Relaxed structures from a DFT study of Ir(CH2CHCH2)2 adsorbed on Ir(211)

They can include metastable forms and reference structures, such as a clean host or a free molecule. Learned potentials proposed many of the starting structures, and made any amorphous part.

A slab (C6H10Ir73), relaxed in rev-vdW-DF2 with the first 36 atoms held:
89
Lattice="10.5678 0 0 -2.1136 10.3543 0 0 0 25" pbc="T T F"
Ir 9.511 0.863 6
Ir 7.397 2.589 6
Ir 5.284 4.314 6
Ir 3.17 6.04 6
Ir 1.057 7.766 6
Ir -1.057 9.492 6
Ir 3.523 0 6.788
Ir 1.409 1.726 6.788
Ir -0.705 3.451 6.788
Ir 7.75 5.177 6.788
Ir 5.636 6.903 6.788
Ir 3.523 8.629 6.788
Ir 5.988 0.863 7.575
Ir 3.875 2.589 7.575
Ir 1.761 4.314 7.575
Ir -0.352 6.04 7.575
Ir 8.102 7.766 7.575
Ir 5.988 9.492 7.575
Ir 0 0 8.363
Ir 8.454 1.726 8.363
Ir 6.341 3.451 8.363
Ir 4.227 5.177 8.363
Ir 2.114 6.903 8.363
Ir 0 8.629 8.363
Ir 2.466 0.863 9.151
Ir 0.352 2.589 9.151
Ir 8.806 4.314 9.151
Ir 6.693 6.04 9.151
Ir 4.579 7.766 9.151
Ir 2.466 9.492 9.151
Ir 7.045 0 9.938
Ir 4.932 1.726 9.938
Ir 2.818 3.451 9.938
Ir 0.705 5.177 9.938
Ir -1.409 6.903 9.938
Ir 7.045 8.629 9.938
Ir 9.501 0.849 10.713
Ir 7.393 2.564 10.715
Ir 5.286 4.285 10.692
Ir 3.151 6.025 10.718
Ir 1.034 7.75 10.691
Ir -1.076 9.477 10.719
Ir 1.389 1.712 11.464
Ir 9.857 3.428 11.464
Ir 7.739 5.156 11.456
Ir 5.607 6.875 11.47
Ir 3.508 8.593 11.479
Ir 1.387 10.333 11.462
Ir 5.99 0.876 12.275
Ir 3.868 2.6 12.268
Ir 1.764 4.325 12.271
Ir -0.324 6.042 12.272
Ir 8.115 7.783 12.266
Ir 5.992 9.491 12.256
Ir 6.348 3.46 13.118
Ir 4.25 5.153 13.07
Ir 0.008 8.613 13.112
Ir 0.007 0.004 13.152
Ir 8.472 1.728 13.155
Ir 2.113 6.916 13.173
Ir 2.457 0.84 13.777
Ir 0.368 2.589 13.798
Ir 8.788 4.287 13.772
Ir 6.708 6.029 13.779
Ir 2.448 9.497 13.78
Ir 4.564 7.723 13.874
Ir 4.912 1.647 14.504
Ir 9.085 6.805 14.533
Ir 6.974 8.567 14.502
Ir 4.873 10.272 14.503
Ir 2.834 3.384 14.585
Ir 0.625 5.166 14.601
Ir 3.162 5.911 15.369
H 1.826 7.972 16.347
H 5.572 5.176 16.436
C -0.699 7.127 16.446
C 0.509 6.268 16.512
H 4.623 2.74 16.562
C 3.593 3.187 16.552
H -0.5 8.201 16.57
C 1.841 6.916 16.663
C 4.633 5.515 16.888
H 2.913 2.507 17.084
C 3.575 4.58 17.069
H 0.378 5.363 17.134
H 9.046 6.792 17.099
H 4.734 6.359 17.576
H 2.243 6.836 17.688
H 2.834 4.776 17.853

A slab (C6H10Ir73), relaxed in rev-vdW-DF2 with the first 36 atoms held:
89
Lattice="10.5678 0 0 -2.1136 10.3543 0 0 0 25" pbc="T T F"
Ir 9.511 0.863 6
Ir 7.397 2.589 6
Ir 5.284 4.314 6
Ir 3.17 6.04 6
Ir 1.057 7.766 6
Ir -1.057 9.492 6
Ir 3.523 0 6.788
Ir 1.409 1.726 6.788
Ir -0.705 3.451 6.788
Ir 7.75 5.177 6.788
Ir 5.636 6.903 6.788
Ir 3.523 8.629 6.788
Ir 5.988 0.863 7.575
Ir 3.875 2.589 7.575
Ir 1.761 4.314 7.575
Ir -0.352 6.04 7.575
Ir 8.102 7.766 7.575
Ir 5.988 9.492 7.575
Ir 0 0 8.363
Ir 8.454 1.726 8.363
Ir 6.341 3.451 8.363
Ir 4.227 5.177 8.363
Ir 2.114 6.903 8.363
Ir 0 8.629 8.363
Ir 2.466 0.863 9.151
Ir 0.352 2.589 9.151
Ir 8.806 4.314 9.151
Ir 6.693 6.04 9.151
Ir 4.579 7.766 9.151
Ir 2.466 9.492 9.151
Ir 7.045 0 9.938
Ir 4.932 1.726 9.938
Ir 2.818 3.451 9.938
Ir 0.705 5.177 9.938
Ir -1.409 6.903 9.938
Ir 7.045 8.629 9.938
Ir 9.489 0.852 10.7
Ir 7.375 2.573 10.711
Ir 5.27 4.298 10.713
Ir 3.16 6.015 10.713
Ir 1.053 7.741 10.697
Ir -1.069 9.476 10.72
Ir 1.394 1.695 11.474
Ir 9.843 3.436 11.46
Ir 7.726 5.16 11.461
Ir 5.623 6.879 11.46
Ir 3.511 8.606 11.457
Ir 1.382 10.33 11.473
Ir 8.107 7.778 12.247
Ir 6.015 0.859 12.286
Ir 3.877 2.592 12.264
Ir 1.753 4.34 12.288
Ir -0.365 6.063 12.264
Ir 6.014 9.484 12.267
Ir 0.02 0.007 13.145
Ir 8.472 1.726 13.1
Ir 6.344 3.455 13.147
Ir 2.116 6.918 13.114
Ir 0.017 8.629 13.145
Ir 4.238 5.18 13.155
Ir 0.335 2.609 13.776
Ir 8.788 4.284 13.773
Ir 6.686 6.034 13.781
Ir 4.548 7.735 13.775
Ir 2.487 9.478 13.771
Ir 2.454 0.845 13.873
Ir 4.876 1.659 14.507
Ir 2.766 3.383 14.509
Ir 0.686 5.137 14.525
Ir 4.888 10.319 14.529
Ir 9.105 6.831 14.557
Ir 6.972 8.566 14.567
Ir -1.092 9.394 15.431
H 9.868 1.199 15.806
H 1.453 8.462 16.02
H 7.759 0.126 16.326
H 0.617 5.946 16.327
C 6.579 9.779 16.266
C 9.925 0.25 16.351
C -0.451 6.413 16.354
C 0.604 8.76 16.646
H -1.072 5.727 16.944
C -0.398 7.787 16.914
H 6.422 9.063 17.089
C 0.43 0.088 17.255
H 1.094 0.942 17.418
H 0.839 9.513 17.4
H -1.027 7.915 17.799
H -1.776 9.756 18.101

A slab (C6H10Ir73), relaxed in rev-vdW-DF2 with the first 36 atoms held:
89
Lattice="10.5678 0 0 -2.1136 10.3543 0 0 0 25" pbc="T T F"
Ir 9.511 0.863 6
Ir 7.397 2.589 6
Ir 5.284 4.314 6
Ir 3.17 6.04 6
Ir 1.057 7.766 6
Ir -1.057 9.492 6
Ir 3.523 0 6.788
Ir 1.409 1.726 6.788
Ir -0.705 3.451 6.788
Ir 7.75 5.177 6.788
Ir 5.636 6.903 6.788
Ir 3.523 8.629 6.788
Ir 5.988 0.863 7.575
Ir 3.875 2.589 7.575
Ir 1.761 4.314 7.575
Ir -0.352 6.04 7.575
Ir 8.102 7.766 7.575
Ir 5.988 9.492 7.575
Ir 0 0 8.363
Ir 8.454 1.726 8.363
Ir 6.341 3.451 8.363
Ir 4.227 5.177 8.363
Ir 2.114 6.903 8.363
Ir 0 8.629 8.363
Ir 2.466 0.863 9.151
Ir 0.352 2.589 9.151
Ir 8.806 4.314 9.151
Ir 6.693 6.04 9.151
Ir 4.579 7.766 9.151
Ir 2.466 9.492 9.151
Ir 7.045 0 9.938
Ir 4.932 1.726 9.938
Ir 2.818 3.451 9.938
Ir 0.705 5.177 9.938
Ir -1.409 6.903 9.938
Ir 7.045 8.629 9.938
Ir 9.496 0.845 10.718
Ir 7.38 2.568 10.719
Ir 5.268 4.298 10.714
Ir 3.156 6.027 10.718
Ir 1.048 7.745 10.709
Ir -1.071 9.472 10.721
Ir 1.382 1.714 11.486
Ir 9.855 3.423 11.483
Ir 7.727 5.161 11.455
Ir 5.616 6.891 11.462
Ir 3.514 8.607 11.459
Ir 1.397 10.333 11.458
Ir 5.995 0.862 12.261
Ir 3.875 2.597 12.266
Ir 1.764 4.306 12.258
Ir -0.344 6.048 12.256
Ir 8.095 7.78 12.262
Ir 5.984 9.486 12.281
Ir 8.442 1.758 13.117
Ir 6.339 3.446 13.124
Ir 4.228 5.175 13.142
Ir -0.005 8.632 13.119
Ir -2.081 10.349 13.115
Ir 2.124 6.906 13.156
Ir 2.494 0.838 13.773
Ir 8.78 4.326 13.778
Ir 6.684 6.023 13.766
Ir 4.562 7.745 13.777
Ir 2.456 9.474 13.767
Ir 0.31 2.563 14.048
Ir 4.887 1.655 14.499
Ir 0.62 5.185 14.487
Ir 9.109 6.831 14.495
Ir 2.788 3.385 14.552
Ir 7.044 8.542 14.609
Ir 4.855 10.344 14.612
Ir 9.392 0.697 15.295
C 0.538 2.814 16.259
C 2.022 2.859 16.435
H 0.067 3.801 16.441
C 6.814 8.505 16.717
C 4.883 10.099 16.719
H 2.442 1.904 16.782
C -0.26 1.72 16.867
H 6.073 7.719 16.932
H 4.253 9.22 16.935
C 6.336 9.892 16.965
H 2.352 3.688 17.087
H 6.588 0.645 17.199
H 7.778 8.274 17.19
H 0.357 0.973 17.397
H 9.496 2.082 17.52
H 8.858 0.028 17.861

A slab (C6H10Ir73), relaxed in rev-vdW-DF2 with the first 36 atoms held:
89
Lattice="10.5678 0 0 -2.1136 10.3543 0 0 0 25" pbc="T T F"
Ir 9.511 0.863 6
Ir 7.397 2.589 6
Ir 5.284 4.314 6
Ir 3.17 6.04 6
Ir 1.057 7.766 6
Ir -1.057 9.492 6
Ir 3.523 0 6.788
Ir 1.409 1.726 6.788
Ir -0.705 3.451 6.788
Ir 7.75 5.177 6.788
Ir 5.636 6.903 6.788
Ir 3.523 8.629 6.788
Ir 5.988 0.863 7.575
Ir 3.875 2.589 7.575
Ir 1.761 4.314 7.575
Ir -0.352 6.04 7.575
Ir 8.102 7.766 7.575
Ir 5.988 9.492 7.575
Ir 0 0 8.363
Ir 8.454 1.726 8.363
Ir 6.341 3.451 8.363
Ir 4.227 5.177 8.363
Ir 2.114 6.903 8.363
Ir 0 8.629 8.363
Ir 2.466 0.863 9.151
Ir 0.352 2.589 9.151
Ir 8.806 4.314 9.151
Ir 6.693 6.04 9.151
Ir 4.579 7.766 9.151
Ir 2.466 9.492 9.151
Ir 7.045 0 9.938
Ir 4.932 1.726 9.938
Ir 2.818 3.451 9.938
Ir 0.705 5.177 9.938
Ir -1.409 6.903 9.938
Ir 7.045 8.629 9.938
Ir 9.491 0.85 10.718
Ir 7.387 2.575 10.713
Ir 5.275 4.291 10.719
Ir 3.161 6.017 10.706
Ir 1.041 7.745 10.717
Ir -1.081 9.483 10.695
Ir 1.389 1.708 11.451
Ir 9.845 3.429 11.459
Ir 7.738 5.151 11.464
Ir 5.621 6.873 11.46
Ir 3.489 8.595 11.478
Ir 1.39 10.319 11.466
Ir 5.985 0.857 12.258
Ir 3.887 2.602 12.263
Ir 1.761 4.34 12.272
Ir -0.338 6.034 12.256
Ir 8.117 7.766 12.261
Ir 5.994 9.499 12.252
Ir 6.348 3.457 13.147
Ir 4.218 5.176 13.113
Ir -0.017 8.655 13.106
Ir 8.454 10.349 13.13
Ir 8.453 1.732 13.158
Ir 2.121 6.908 13.189
Ir 2.451 0.869 13.772
Ir 0.328 2.559 13.769
Ir 8.812 4.304 13.791
Ir 6.691 6.032 13.782
Ir 4.606 7.745 13.786
Ir 2.449 9.457 13.843
Ir 4.892 1.641 14.495
Ir 2.738 3.344 14.526
Ir 9.119 6.863 14.511
Ir 6.991 8.562 14.501
Ir 4.885 10.278 14.501
Ir 0.702 5.113 14.602
Ir 0.956 7.732 15.441
H 3.295 6.731 16.259
H -0.765 9.683 16.418
C 2.914 4.105 16.457
C 1.853 5.141 16.487
H 3.933 4.487 16.612
C 2.272 6.559 16.632
H 1.651 10.325 16.572
C -0.035 9.007 16.875
C 1.341 9.347 16.943
H 2.708 3.233 17.099
H 0.984 4.861 17.11
H -1.44 7.366 17.065
C -0.392 7.662 17.197
H 2.203 6.899 17.679
H 1.987 8.917 17.71
H 0.13 7.124 17.992
